Relaxed surfaces of Ca4GeN4 (P21/c)

Miller indices refer to the conventional cell with roughly a = 9.3 Å, b = 6.0 Å, c = 11.1 Å, beta = 116.4°. A slab's termination, or an adsorbate's site, needn't be the most stable one. Unless it was free, the lattice is the bulk crystal's, which may come from another functional.

A (001) slab (32 Ca, 8 Ge and 32 N atoms), relaxed in r2SCAN:
72
Lattice="6.027 0 0 0 9.232 0 0 0 35.3187" pbc="T T F"
Ca 3.866 6.746 7.723
N 2.559 4.882 8.382
Ca 3.287 1.803 8.701
Ca 0.535 3.731 9.016
N 3.037 8.512 9.106
N 5.332 5.834 9.22
Ca 1.421 6.7 9.641
Ge 3.83 4.794 9.744
N 1.567 1.809 10.093
N 4.524 3.132 10.222
Ge 2.179 0.097 10.678
Ca 4.568 7.583 10.716
Ca 5.594 1.404 11.303
N 3.073 5.567 11.33
N 0.707 8.352 11.331
Ca 2.534 3.101 11.806
N 3.521 0.058 12.051
Ca 5.121 4.578 12.5
Ca 2.047 7.087 12.854
N 0.499 2.425 13.301
Ca 5.539 8.621 13.633
Ca 2.553 1.017 13.977
N 3.697 3.363 14.034
N 0.108 6.047 14.074
Ge 5.185 2.384 14.649
Ca 1.547 4.115 14.736
N 1.481 8.487 15.034
N 4.543 0.746 15.323
Ca 4.484 5.117 15.61
Ge 0.842 6.846 15.692
N 5.926 3.181 16.262
N 2.334 5.867 16.321
Ca 3.475 8.194 16.371
Ca 0.507 0.671 16.721
N 5.517 6.791 17.029
Ca 3.953 2.125 17.463
Ca 0.94 4.642 17.856
N 2.503 9.208 18.289
Ca 3.521 6.096 18.598
Ca 0.462 7.805 18.948
N 5.348 0.9 18.998
N 2.913 3.586 19.057
Ge 3.855 9.153 19.627
Ca 1.471 1.65 19.709
N 1.529 6.022 19.996
N 4.494 7.512 20.284
Ca 4.56 2.652 20.582
Ge 2.172 4.383 20.669
N 3.121 0.72 21.244
N 0.684 3.404 21.285
Ca 5.567 5.75 21.341
Ca 2.525 7.378 21.686
N 3.513 4.342 22.018
Ca 5.061 8.913 22.464
Ca 2.107 2.189 22.819
N 0.508 6.709 23.268
Ca 5.548 3.666 23.512
N 0.059 1.201 23.989
Ca 2.581 5.363 24.015
N 3.721 7.647 23.988
Ge 5.192 6.67 24.641
Ca 1.554 8.416 24.603
N 1.51 3.635 25.097
N 4.581 4.958 25.226
Ge 0.817 1.974 25.575
Ca 4.435 0.067 25.678
N 2.319 0.934 26.098
N 0.023 7.487 26.213
Ca 3.548 3.036 26.303
Ca 0.273 4.964 26.618
N 5.572 1.885 26.936
Ca 0.852 0.022 27.596

A (11-2) slab (48 Ca, 12 Ge and 48 N atoms), relaxed in r2SCAN:
108
Lattice="11.0252 0 0 0.3081 12.4018 0 0 0 27.566" pbc="T T F"
Ca 0.785 7.897 7.71
Ca 7.523 3.487 8.117
N 2.371 6.34 8.053
Ca 4.867 6.732 8.194
Ca 7.812 8.275 8.455
N 5.503 8.966 8.479
N 9.998 6.891 8.616
Ca 6.156 11.148 8.574
Ca 0.536 4.999 8.684
N 7.104 5.739 8.718
Ca 3.186 10.15 8.71
N 6.995 1.216 8.9
N 8.454 10.642 9.09
N 1.668 11.867 9.101
Ge 8.325 0.045 9.217
N 9.551 3.83 9.237
Ca 0.421 1.522 9.303
Ge 8.841 5.628 9.454
Ge 2.458 6.91 9.845
N 1.673 8.67 9.838
Ca 10.958 10.633 9.9
N 4.465 11.507 10.265
N 9.587 0.45 10.448
Ca 5.102 1.397 10.503
N 2.573 1.916 10.465
N 4.182 6.585 10.498
Ge 2.773 12.381 10.517
Ca 3.292 4.152 10.795
Ca 10.739 7.495 10.788
Ca 5.005 8.876 10.81
Ca 8.286 2.535 10.878
N 1.372 5.736 10.934
Ca 6.281 5.701 11.022
N 8.788 5.992 11.329
N 6.098 3.416 11.415
Ca 8.393 10.87 11.682
Ca 10.632 4.548 11.977
N 10.191 9.399 12.043
Ca 1.776 9.638 12.281
N 2.16 11.959 12.297
Ca 10.547 0.684 12.59
N 6.644 9.674 12.641
Ca 3.221 6.513 12.74
Ca 4.667 11.318 12.651
Ca 8.278 7.885 12.754
Ca 2.611 1.76 12.865
N 9.209 2.664 12.952
Ge 5.263 3.042 13.035
N 3.837 8.811 13.016
N 4.991 1.137 13.119
N 3.645 4.014 13.187
Ca 7.896 4.683 13.456
N 6.323 6.741 13.613
Ge 5.55 8.496 13.71
Ge 10.219 9.927 13.856
N 9.446 11.682 13.953
Ca 7.565 1.338 14.11
N 0.791 2.008 14.379
N 10.47 4.884 14.447
Ge 10.198 2.98 14.531
N 6.252 3.358 14.614
N 0.907 9.612 14.55
Ca 1.825 4.262 14.701
Ca 7.491 10.538 14.812
Ca 1.523 11.911 14.826
Ca 11.102 7.106 14.915
N 9.126 8.749 14.925
Ca 4.914 5.337 14.976
N 2.584 6.465 15.269
Ca 2.968 8.786 15.285
N 5.578 9.025 15.523
Ca 4.829 1.474 15.589
Ca 7.376 7.553 15.884
N 6.673 0.03 16.237
N 9.363 2.605 16.151
Ca 9.18 0.321 16.544
N 3.064 0.285 16.632
Ca 7.175 3.487 16.688
Ca 1.144 1.869 16.771
Ca 10.765 9.547 16.756
Ca 5.031 10.928 16.778
Ge 1.971 6.042 17.049
N 1.863 4.106 17.101
Ca 10.359 4.624 17.063
N 5.874 5.571 17.118
N 0.562 11.839 17.068
N 0.279 6.916 17.301
Ca 4.811 7.79 17.666
N 3.071 9.753 17.728
Ge 2.286 11.513 17.721
Ge 6.62 0.394 18.112
N 5.91 2.191 18.329
Ca 4.015 4.5 18.263
Ge 7.136 5.976 18.349
N 3.076 6.556 18.465
N 7.315 7.782 18.476
N 8.466 4.805 18.666
N 8.357 0.283 18.848
Ca 3.9 1.023 18.882
Ca 1.558 8.274 18.856
N 5.771 11.532 18.95
Ca 9.613 7.275 18.992
N 10.266 9.458 19.087
Ca 7.958 10.148 19.111
Ca 7.938 2.534 19.449
Ca 10.902 11.692 19.372
N 2.373 12.084 19.513
Ca 3.959 10.527 19.856

A (10-1) slab (32 Ca, 8 Ge and 32 N atoms), relaxed in r2SCAN:
72
Lattice="6.027 0 0 0 10.8433 0 0 0 31.4071" pbc="T T F"
N 5.847 1.449 7.818
Ge 5.272 3.163 7.87
Ca 5.721 6.528 7.929
N 0.496 4.42 8.358
Ca 0.721 10.166 8.382
N 1.396 7.854 8.621
N 3.748 3.458 8.79
Ca 1.683 2.395 8.926
Ca 2.506 5.509 9.12
Ca 3.298 8.775 9.558
Ca 4.458 1.203 9.736
N 4.467 6.771 9.902
N 2.307 0.236 9.991
Ca 5.16 4.346 10.512
Ca 0.394 7.918 10.745
N 5.509 10.111 10.679
Ge 0.86 0.484 11.187
N 0.128 2.258 11.161
Ge 3.839 6.733 11.702
N 3.135 4.969 11.886
N 2.509 7.997 12.179
Ca 3.496 10.158 12.178
Ca 2.079 2.96 12.531
N 5.343 6.955 12.844
N 1.529 0.423 12.954
Ca 1.478 6.041 13.292
Ca 0.508 9.189 13.52
Ca 5.557 1.68 13.596
Ca 4.563 4.82 13.891
N 4.563 10.404 14.209
N 0.693 3.887 14.283
Ca 4 7.887 14.623
N 3.541 2.861 14.886
Ca 2.575 0.693 15.01
N 2.91 5.882 15.338
Ge 2.184 4.073 15.428
Ge 5.197 10.36 15.979
N 5.923 8.551 16.069
Ca 5.589 2.897 16.397
N 0.527 0.729 16.521
Ca 0.986 6.546 16.784
N 3.706 10.546 17.124
N 1.549 4.029 17.198
Ca 1.55 9.613 17.516
Ca 2.544 1.91 17.811
Ca 3.521 5.245 17.887
Ca 4.492 8.392 18.115
N 4.542 3.167 18.453
N 2.329 7.478 18.563
Ca 5.093 0.63 18.876
Ca 0.482 4.275 19.229
N 5.522 6.437 19.229
N 0.122 9.464 19.522
Ge 0.825 7.7 19.705
N 3.142 1.332 20.246
Ge 3.873 3.106 20.22
N 2.496 4.323 20.728
Ca 3.408 6.516 20.662
Ca 2.146 10.087 20.895
N 5.32 3.354 21.416
N 1.454 7.662 21.505
Ca 1.444 2.387 21.671
Ca 0.285 5.658 21.849
Ca 5.52 8.925 22.287
Ca 4.697 1.195 22.481
N 0.734 0.132 22.617
N 4.41 6.579 22.786
Ca 3.734 4.268 23.025
N 3.51 10.013 23.049
Ge 2.259 0.427 23.537
Ca 2.707 7.905 23.478
N 2.834 2.141 23.589

A (100) slab (32 Ca, 8 Ge and 32 N atoms), relaxed in r2SCAN:
72
Lattice="6.027 0 0 0 11.1069 0 0 0 30.2786" pbc="T T F"
Ca 4.639 3.468 7.534
Ca 4.401 9.021 7.534
N 3.16 5.18 7.879
N 5.88 10.733 7.879
Ca 1.782 1.07 8.144
Ca 1.232 6.623 8.144
N 0.638 3.073 8.535
N 2.376 8.626 8.535
Ge 2.211 3.992 9.028
Ge 0.803 9.546 9.028
N 3.49 2.607 9.418
N 5.551 8.16 9.418
Ca 5.356 1.05 9.736
Ca 3.685 6.604 9.736
N 1.598 5.307 10.294
N 1.415 10.86 10.294
Ca 5.629 4.01 10.599
Ca 3.412 9.564 10.599
Ca 2.486 1.543 11.344
Ca 0.527 7.096 11.344
N 4.462 0.182 11.782
N 4.579 5.736 11.782
N 0.492 2.713 12.364
Ca 2.526 4.51 12.352
N 2.521 8.266 12.364
Ca 0.487 10.064 12.352
Ge 5.134 1.532 12.917
Ge 3.906 7.086 12.917
N 3.668 2.565 13.492
N 5.373 8.118 13.492
Ca 5.121 4.446 13.918
Ca 3.92 10 13.918
N 5.871 0.446 14.36
N 3.17 5.999 14.36
Ca 1.534 2.192 14.485
Ca 1.479 7.746 14.485
Ca 4.493 1.905 15.794
Ca 4.548 7.458 15.794
N 0.156 3.652 15.919
N 2.857 9.205 15.919
Ca 2.107 5.204 16.361
Ca 0.906 10.758 16.361
N 2.359 1.532 16.787
N 0.654 7.086 16.787
Ge 0.893 2.565 17.362
Ge 2.121 8.119 17.362
N 5.535 1.385 17.915
Ca 5.54 5.14 17.927
N 3.506 6.938 17.915
Ca 3.501 10.694 17.927
N 1.565 3.915 18.496
N 1.448 9.468 18.496
Ca 3.541 2.554 18.935
Ca 5.5 8.108 18.935
Ca 0.398 0.087 19.68
Ca 2.615 5.64 19.68
N 4.612 4.344 19.985
N 4.429 9.897 19.985
Ca 0.671 3.047 20.542
Ca 2.342 8.601 20.542
N 2.537 1.49 20.861
N 0.476 7.044 20.861
Ge 3.816 0.105 21.25
Ge 5.224 5.658 21.25
N 5.389 1.024 21.744
N 3.651 6.578 21.744
Ca 4.245 3.027 22.135
Ca 4.795 8.581 22.135
N 0.147 4.471 22.4
N 2.867 10.024 22.4
Ca 1.388 0.629 22.745
Ca 1.626 6.183 22.745
